Relaxed point defects in LaRuSi3 (I4mm)

Each is one defect in a periodic cell, named by the atoms that it adds and removes. Nearby atoms may have rearranged, and its site needn't be the most stable one. Unless it was free, the lattice is the bulk crystal's, which may come from another functional.

P in place of one La atom (La9PRu10Si30), relaxed in PBEsol:
50
Lattice="-8.4527 4.2264 0 -6.3396 -6.3396 -4.9558 -4.2264 0 9.9115" pbc="T T T"
Si -8.337 -4.303 -4.175
Si -10.464 -4.195 -2.586
Si -6.329 -4.196 -2.625
Si -12.693 -2.094 -2.63
Si -8.443 -2.112 -2.588
Si -10.572 0.048 -2.57
Ru -14.791 -2.062 -1.523
Ru -10.57 -2.082 -1.545
Ru -6.321 -2.081 -1.537
Ru -10.453 2.184 -1.5
P -8.451 3.056 -0.32
La -12.684 -4.193 -0.01
La -8.448 -4.198 0.004
La -12.672 0.025 -0.006
La -8.457 -0.037 0.01
La -4.23 0.046 0.004
Si -14.807 -2.086 0.819
Si -10.57 -2.119 0.806
Si -6.337 -2.1 0.806
Si -10.603 2.162 0.868
Si -6.298 2.17 0.868
Si -2.092 0.027 2.327
Si -8.457 2.199 2.343
Si -10.575 -4.245 2.384
Si -16.91 -2.06 2.362
Si -12.669 -2.09 2.354
Si -8.477 -2.08 2.372
Si -4.314 -2.091 2.38
Si -14.794 0.034 2.37
Si -10.563 -0.006 2.352
Si -6.339 0.008 2.358
Ru -12.702 -4.187 3.405
Ru -8.452 -4.187 3.414
Ru -12.673 0.018 3.407
Ru -4.224 0.028 3.402
Ru -8.453 0.052 3.4
La -10.568 2.144 4.948
La -14.777 -2.091 4.969
La -10.553 -2.105 4.976
La -6.378 -2.096 4.971
Si -4.236 0.036 5.741
Si -8.519 -4.299 5.755
Si -12.677 -0.002 5.753
Si -8.453 0.033 5.766
Si -12.679 2.075 7.183
Si -8.412 -2.083 7.345
Si -10.56 0.044 7.344
Si -6.373 0.056 7.305
Si -8.497 2.147 7.338
Ru -10.676 2.175 8.41

P in place of one Ru atom (La10PRu9Si30), relaxed in PBEsol:
50
Lattice="-8.4527 4.2264 0 -6.3396 -6.3396 -4.9558 -4.2264 0 9.9115" pbc="T T T"
La -6.347 -6.336 -4.932
Si -8.453 -4.227 -4.122
Si -6.322 -4.095 -2.686
Si -12.532 -2.095 -2.698
Si -10.57 -4.222 -2.606
Si -8.446 -2.061 -2.621
Si -10.518 0.009 -2.595
P -14.786 -2.115 -1.705
Ru -10.55 -2.113 -1.544
Ru -6.336 -2.103 -1.541
Ru -10.561 2.119 -1.522
La -12.687 -4.21 0.001
La -8.435 -4.242 -0.009
La -12.676 -0.009 0.004
La -8.449 -0.032 -0.036
La -4.268 0.001 -0.02
Si -10.523 -2.128 0.813
Si -6.327 -2.093 0.815
Si -10.571 2.105 0.833
Si -6.33 2.13 0.826
Si -14.801 -2.106 1.124
Si -10.561 -4.229 2.346
Si -10.553 -0.043 2.342
Si -2.242 -0.01 2.277
Si -8.459 1.982 2.271
Si -17.021 -2.11 2.375
Si -12.569 -2.121 2.376
Si -8.425 -2.12 2.359
Si -4.262 -2.106 2.361
Si -6.339 -0.034 2.356
Si -14.795 0.11 2.385
Ru -12.66 -4.233 3.425
Ru -8.459 -4.232 3.424
Ru -12.664 0.007 3.393
Ru -8.447 -0.006 3.423
Ru -4.235 0.004 3.421
La -14.732 -2.107 4.877
La -10.545 -2.075 4.929
La -6.337 -2.11 4.991
La -10.561 2.13 4.953
Si -8.44 -4.227 5.785
Si -12.673 0.021 5.752
Si -8.446 -0.018 5.785
Si -4.263 0.014 5.773
Si -8.441 -2.087 7.322
Si -10.573 0.014 7.3
Si -6.333 0 7.33
Si -8.443 2.021 7.341
Si -12.682 2.121 7.317
Ru -10.57 2.126 8.375

P in place of one Si atom (La10PRu10Si29), relaxed in PBEsol:
50
Lattice="-8.4527 4.2264 0 -6.3396 -6.3396 -4.9558 -4.2264 0 9.9115" pbc="T T T"
La -6.341 -6.338 -4.95
Si -8.445 -4.223 -4.159
Si -10.568 -4.223 -2.596
Si -6.339 -4.226 -2.605
Si -12.675 -2.112 -2.606
Si -8.449 -2.113 -2.597
Si -10.569 0.002 -2.596
Ru -14.786 -2.111 -1.533
Ru -10.565 -2.111 -1.546
Ru -6.337 -2.118 -1.546
Ru -10.564 2.112 -1.545
La -12.684 -4.21 0.008
La -8.435 -4.236 0.007
La -12.687 -0.013 0.008
La -8.447 0.001 0
La -4.224 -0.003 0.004
P -14.784 -2.111 0.759
Si -10.553 -2.112 0.804
Si -6.331 -2.109 0.804
Si -10.561 2.111 0.803
Si -6.332 2.117 0.796
Si -8.445 2.12 2.35
Si -10.56 -4.225 2.36
Si -16.922 -2.109 2.365
Si -12.66 -2.109 2.365
Si -8.445 -2.104 2.362
Si -4.226 -2.108 2.362
Si -14.783 0.024 2.364
Si -10.558 0.003 2.36
Si -6.331 0.012 2.363
Si -2.104 0.008 2.352
Ru -12.687 -4.212 3.398
Ru -8.434 -4.232 3.398
Ru -12.681 -0.006 3.401
Ru -8.446 0.013 3.41
Ru -4.214 0.006 3.411
La -14.786 -2.11 4.963
La -10.555 -2.111 4.96
La -6.333 -2.105 4.962
La -10.55 2.128 4.959
Si -8.445 -4.225 5.751
Si -12.669 0.004 5.757
Si -8.446 0.002 5.759
Si -4.221 0.005 5.76
Si -8.449 -2.122 7.318
Si -10.575 0 7.315
Si -6.343 0.001 7.319
Si -12.675 2.11 7.316
Si -8.448 2.099 7.316
Ru -10.55 2.127 8.352
